Relaxed surfaces of ErNiAs (P63/mmc)

Miller indices refer to the conventional cell with roughly a = 4.0 Å, c = 15.1 Å. A slab's termination, or an adsorbate's site, needn't be the most stable one. Unless it was free, the lattice is the bulk crystal's, which may come from another functional.

A (10-14) slab (32 As, 32 Er and 32 Ni atoms), relaxed in RPBE with the first 48 atoms held:
96
Lattice="8.1506 0 0 0 20.8668 0 0 0 24.1218" pbc="T T F"
As 0 8.794 6.389
As 4.075 8.794 6.389
As 2.038 13.98 6.58
As 6.113 13.98 6.58
Er 0 5.892 6.836
Er 4.075 5.892 6.836
Er 2.038 0.531 6.993
Er 6.113 0.531 6.993
Er 2.038 10.885 7.009
Er 6.113 10.885 7.009
Ni 0 19.34 7.031
Ni 4.075 19.34 7.031
As 0 2.703 7.134
As 4.075 2.703 7.134
Er 0 16.074 7.057
Er 4.075 16.074 7.057
As 2.038 18.233 7.108
As 6.113 18.233 7.108
Ni 2.038 3.989 7.253
Ni 6.113 3.989 7.253
Ni 2.038 7.921 7.312
Ni 6.113 7.921 7.312
Ni 0 13.084 7.303
Ni 4.075 13.084 7.303
Ni 0 0.884 8.847
Ni 4.075 0.884 8.847
As 2.038 6.018 8.819
As 6.113 6.018 8.819
As 0 11.563 9.121
As 4.075 11.563 9.121
Ni 2.038 16.816 9.118
Ni 6.113 16.816 9.118
Er 0 8.462 9.41
Er 4.075 8.462 9.41
Er 2.038 13.732 9.531
Er 6.113 13.732 9.531
Er 0 18.915 9.584
Er 4.075 18.915 9.584
Er 2.038 3.096 9.692
Er 6.113 3.096 9.692
Ni 2.038 10.617 9.836
Ni 6.113 10.617 9.836
Ni 0 5.526 9.9
Ni 4.075 5.526 9.9
As 2.038 0.246 9.994
As 6.113 0.246 9.994
As 0 15.948 10.019
As 4.075 15.948 10.019
As 0 3.871 11.627
As 4.075 3.917 11.641
As 2.038 9.09 11.607
As 6.113 9.09 11.607
Ni 2.066 19.481 11.682
Ni 6.085 19.481 11.682
Ni 0 14.411 11.787
Ni 4.075 14.392 11.77
Er 4.075 1.05 11.932
Er 2.032 6.12 12.035
Er 6.118 6.12 12.035
Er 0 11.31 12.095
Er 4.075 11.309 12.096
Er 0 0.961 12.176
Er 2.045 16.564 12.202
Er 6.106 16.564 12.202
Ni 0 8.227 12.5
Ni 4.075 8.228 12.502
As 2.036 13.484 12.512
As 6.115 13.484 12.512
As 0 18.817 12.578
Ni 2.036 3.272 12.792
Ni 6.114 3.272 12.792
As 4.075 19.043 12.832
Ni 2.037 11.985 14.337
Ni 6.113 11.985 14.337
Ni 0 17.139 14.31
Ni 4.075 17.207 14.347
Ni 4.075 0.163 14.355
As 0 6.869 14.531
As 4.075 6.861 14.537
As 2.132 1.546 14.58
As 6.018 1.546 14.58
Er 0 3.807 14.607
Ni 2.037 5.78 14.612
Ni 6.114 5.78 14.612
Er 2.041 9.012 14.562
Er 6.109 9.012 14.562
Er 0 14.197 14.621
Er 4.075 14.212 14.612
Er 4.075 3.733 14.652
Er 1.874 19.292 14.68
Er 6.276 19.292 14.68
Ni 0 0.763 14.875
As 0 11.1 15.054
As 4.075 11.107 15.056
As 2.044 16.323 15.211
As 6.107 16.323 15.211

A (10-14) slab (12 As, 12 Er and 12 Ni atoms), relaxed in RPBE:
36
Lattice="4.0753 0 0 0 20.8668 0 0 0 21.5227" pbc="T T F"
As 0 8.62 7.722
As 2.038 13.848 7.783
Ni 2.038 3.53 8.044
Ni 0 19.196 8.118
Er 2.038 0.348 8.191
Er 0 15.927 8.224
As 2.038 18.142 8.247
As 0 2.587 8.258
Er 2.038 10.751 8.322
Er 0 5.676 8.389
Ni 0 12.974 8.548
Ni 2.038 7.849 8.699
Ni 0 0.934 10.047
Ni 2.038 16.802 10.268
As 2.038 6.178 10.376
As 0 11.509 10.394
Er 2.038 3.27 10.761
Er 0 8.495 10.771
Er 2.038 13.704 10.761
Er 0 18.912 10.752
As 2.038 0.362 11.147
As 0 15.898 11.129
Ni 2.038 10.605 11.254
Ni 0 5.607 11.476
Ni 2.038 19.558 12.824
Ni 0 14.433 12.975
Er 0 0.865 13.134
Er 2.038 16.656 13.201
As 0 3.954 13.265
Er 2.038 6.192 13.331
As 2.038 9.265 13.276
Er 0 11.48 13.298
Ni 0 8.211 13.405
Ni 2.038 3.01 13.479
As 2.038 13.559 13.74
As 0 18.787 13.801

A (10-14) slab with N added as an adsorbate (24 As, 24 Er, 1 N and 24 Ni atoms), relaxed in RPBE with the first 40 atoms held:
73
Lattice="8.1506 0 0 0 20.8668 0 0 0 21.5227" pbc="T T F"
As 0 8.62 6.472
As 4.075 8.62 6.472
As 2.038 13.848 6.533
As 6.113 13.848 6.533
Ni 2.038 3.53 6.794
Ni 6.113 3.53 6.794
Er 2.038 0.348 6.941
Er 6.113 0.348 6.941
Ni 0 19.196 6.868
Ni 4.075 19.196 6.868
As 0 2.587 7.008
As 4.075 2.587 7.008
Er 0 15.927 6.974
Er 4.075 15.927 6.974
As 2.038 18.142 6.997
As 6.113 18.142 6.997
Er 0 5.676 7.139
Er 4.075 5.676 7.139
Er 2.038 10.751 7.072
Er 6.113 10.751 7.072
Ni 0 12.974 7.298
Ni 4.075 12.974 7.298
Ni 2.038 7.849 7.449
Ni 6.113 7.849 7.449
Ni 0 0.934 8.797
Ni 4.075 0.934 8.797
Ni 2.038 16.802 9.018
Ni 6.113 16.802 9.018
As 2.038 6.178 9.126
As 6.113 6.178 9.126
As 0 11.509 9.144
As 4.075 11.509 9.144
Er 2.038 3.27 9.511
Er 6.113 3.27 9.511
Er 0 8.495 9.521
Er 4.075 8.495 9.521
Er 2.038 13.704 9.511
Er 6.113 13.704 9.511
Er 0 18.912 9.502
Er 4.075 18.912 9.502
As 2.038 0.206 9.796
As 6.113 0.311 9.876
As 0.007 15.903 9.874
As 4.068 15.903 9.874
Ni 2.038 10.605 10
Ni 6.113 10.612 10.001
Ni 4.078 5.63 10.213
Ni 8.147 5.63 10.213
Ni 6.113 19.54 11.613
Ni 0.001 14.442 11.72
Ni 4.074 14.442 11.72
As 0.089 3.974 11.943
As 3.986 3.974 11.943
Er 6.113 16.642 11.941
Er 2.038 16.735 11.928
Ni 2.038 19.965 11.932
Er 4.152 0.925 11.996
Er 8.074 0.925 11.996
As 2.038 9.275 12.028
As 6.113 9.29 12.033
Er 2.038 6.195 12.086
Er 6.113 6.24 12.069
Er 0.007 11.493 12.05
Er 4.068 11.493 12.05
Ni 4.08 8.237 12.156
Ni 8.146 8.237 12.156
Ni 2.038 2.772 12.344
Ni 6.113 3.228 12.292
As 2.038 13.582 12.49
As 6.113 13.567 12.484
As 4.077 18.752 12.49
As 8.149 18.752 12.49
N 2.038 0.94 12.649

A (10-14) slab with N added as an adsorbate (24 As, 24 Er, 1 N and 24 Ni atoms), relaxed in RPBE with the first 40 atoms held:
73
Lattice="8.1506 0 0 0 20.8668 0 0 0 21.5227" pbc="T T F"
As 0 8.62 6.472
As 4.075 8.62 6.472
As 2.038 13.848 6.533
As 6.113 13.848 6.533
Ni 2.038 3.53 6.794
Ni 6.113 3.53 6.794
Er 2.038 0.348 6.941
Er 6.113 0.348 6.941
Ni 0 19.196 6.868
Ni 4.075 19.196 6.868
As 0 2.587 7.008
As 4.075 2.587 7.008
Er 0 15.927 6.974
Er 4.075 15.927 6.974
As 2.038 18.142 6.997
As 6.113 18.142 6.997
Er 0 5.676 7.139
Er 4.075 5.676 7.139
Er 2.038 10.751 7.072
Er 6.113 10.751 7.072
Ni 0 12.974 7.298
Ni 4.075 12.974 7.298
Ni 2.038 7.849 7.449
Ni 6.113 7.849 7.449
Ni 0 0.934 8.797
Ni 4.075 0.934 8.797
Ni 2.038 16.802 9.018
Ni 6.113 16.802 9.018
As 2.038 6.178 9.126
As 6.113 6.178 9.126
As 0 11.509 9.144
As 4.075 11.509 9.144
Er 2.038 3.27 9.511
Er 6.113 3.27 9.511
Er 0 8.495 9.521
Er 4.075 8.495 9.521
Er 2.038 13.704 9.511
Er 6.113 13.704 9.511
Er 0 18.912 9.502
Er 4.075 18.912 9.502
As 6.113 0.275 9.852
As 0.001 15.877 9.865
As 4.075 15.877 9.865
As 2.038 0.364 9.977
Ni 2.038 10.602 9.999
Ni 6.113 10.597 9.999
Ni 0.001 5.675 10.213
Ni 4.075 5.675 10.213
Ni 6.113 19.387 11.508
Ni 2.038 19.473 11.557
Ni 0 14.406 11.715
Ni 4.075 14.406 11.715
As 4.132 3.968 11.828
As 8.094 3.968 11.828
Er 2.038 16.596 11.947
As 2.038 9.273 12.034
As 6.113 9.263 12.031
Er 6.113 16.59 11.952
Er 4.296 0.804 12.123
Er 7.93 0.804 12.123
Er 2.038 6.227 12.073
Er 6.113 6.21 12.083
Er 4.077 11.466 12.051
Er 8.149 11.466 12.051
Ni 0.004 8.228 12.155
Ni 4.071 8.228 12.155
Ni 2.038 3.235 12.307
As 2.038 13.535 12.489
As 6.113 13.532 12.49
As 0.013 18.7 12.533
As 4.062 18.7 12.533
Ni 6.113 3.075 12.556
N 6.113 1.333 13.082

A (10-14) slab with N added as an adsorbate (24 As, 24 Er, 1 N and 24 Ni atoms), relaxed in RPBE with the first 40 atoms held:
73
Lattice="8.1506 0 0 0 20.8668 0 0 0 21.5227" pbc="T T F"
As 0 8.62 6.472
As 4.075 8.62 6.472
As 2.038 13.848 6.533
As 6.113 13.848 6.533
Ni 2.038 3.53 6.794
Ni 6.113 3.53 6.794
Er 2.038 0.348 6.941
Er 6.113 0.348 6.941
Ni 0 19.196 6.868
Ni 4.075 19.196 6.868
As 0 2.587 7.008
As 4.075 2.587 7.008
Er 0 15.927 6.974
Er 4.075 15.927 6.974
As 2.038 18.142 6.997
As 6.113 18.142 6.997
Er 0 5.676 7.139
Er 4.075 5.676 7.139
Er 2.038 10.751 7.072
Er 6.113 10.751 7.072
Ni 0 12.974 7.298
Ni 4.075 12.974 7.298
Ni 2.038 7.849 7.449
Ni 6.113 7.849 7.449
Ni 0 0.934 8.797
Ni 4.075 0.934 8.797
Ni 2.038 16.802 9.018
Ni 6.113 16.802 9.018
As 2.038 6.178 9.126
As 6.113 6.178 9.126
As 0 11.509 9.144
As 4.075 11.509 9.144
Er 2.038 3.27 9.511
Er 6.113 3.27 9.511
Er 0 8.495 9.521
Er 4.075 8.495 9.521
Er 2.038 13.704 9.511
Er 6.113 13.704 9.511
Er 0 18.912 9.502
Er 4.075 18.912 9.502
As 2.039 0.321 9.871
As 6.112 0.321 9.87
As 0 15.903 9.865
As 4.075 15.902 9.866
Ni 2.046 10.628 9.974
Ni 6.105 10.628 9.973
Ni 4.075 5.518 10.104
Ni 0 5.606 10.24
Ni 2.035 19.533 11.575
Ni 6.116 19.533 11.575
As 0 3.644 11.688
Ni 0 14.472 11.723
Ni 4.075 14.479 11.731
Er 4.076 0.869 11.843
Er 0 0.759 11.872
As 4.075 3.895 11.854
Er 2.039 16.657 11.949
Er 6.112 16.657 11.949
N 0 6.66 11.978
As 2.048 9.418 12.019
As 6.102 9.417 12.018
Er 0 11.571 12.05
Er 2.101 6.265 12.107
Er 6.05 6.265 12.107
Er 4.075 11.612 12.055
Ni 4.075 8.429 12.309
Ni 0 8.48 12.299
Ni 2.046 3.103 12.393
Ni 6.104 3.103 12.392
As 2.034 13.624 12.511
As 6.117 13.623 12.511
As 4.075 18.796 12.549
As 0 18.755 12.558

A (10-14) slab (24 As, 24 Er and 24 Ni atoms), relaxed in RPBE with the first 40 atoms held:
72
Lattice="8.1506 0 0 0 20.8668 0 0 0 21.5227" pbc="T T F"
As 0 8.62 6.472
As 4.075 8.62 6.472
As 2.038 13.848 6.533
As 6.113 13.848 6.533
Ni 2.038 3.53 6.794
Ni 6.113 3.53 6.794
Er 2.038 0.348 6.941
Er 6.113 0.348 6.941
Ni 0 19.196 6.868
Ni 4.075 19.196 6.868
As 0 2.587 7.008
As 4.075 2.587 7.008
Er 0 15.927 6.974
Er 4.075 15.927 6.974
As 2.038 18.142 6.997
As 6.113 18.142 6.997
Er 0 5.676 7.139
Er 4.075 5.676 7.139
Er 2.038 10.751 7.072
Er 6.113 10.751 7.072
Ni 0 12.974 7.298
Ni 4.075 12.974 7.298
Ni 2.038 7.849 7.449
Ni 6.113 7.849 7.449
Ni 0 0.934 8.797
Ni 4.075 0.934 8.797
Ni 2.038 16.802 9.018
Ni 6.113 16.802 9.018
As 2.038 6.178 9.126
As 6.113 6.178 9.126
As 0 11.509 9.144
As 4.075 11.509 9.144
Er 2.038 3.27 9.511
Er 6.113 3.27 9.511
Er 0 8.495 9.521
Er 4.075 8.495 9.521
Er 2.038 13.704 9.511
Er 6.113 13.704 9.511
Er 0 18.912 9.502
Er 4.075 18.912 9.502
As 2.038 0.347 9.882
As 6.113 0.347 9.882
As 0 15.895 9.878
As 4.075 15.896 9.878
Ni 2.038 10.604 9.999
Ni 6.113 10.604 9.999
Ni 0 5.643 10.247
Ni 4.075 5.643 10.247
Ni 2.038 19.554 11.58
Ni 6.113 19.554 11.58
Ni 0 14.43 11.725
Ni 4.075 14.43 11.725
Er 0 0.842 11.86
Er 4.075 0.844 11.861
As 0 3.904 11.912
As 4.075 3.906 11.913
Er 2.038 16.659 11.95
Er 6.113 16.659 11.95
As 2.037 9.273 12.03
As 6.113 9.273 12.03
Er 0 11.472 12.049
Er 4.075 11.473 12.049
Er 2.038 6.218 12.078
Er 6.113 6.218 12.078
Ni 0 8.198 12.147
Ni 4.075 8.2 12.147
Ni 2.038 3.064 12.312
Ni 6.112 3.064 12.312
As 2.038 13.556 12.489
As 6.113 13.556 12.489
As 0 18.781 12.547
As 4.075 18.782 12.548
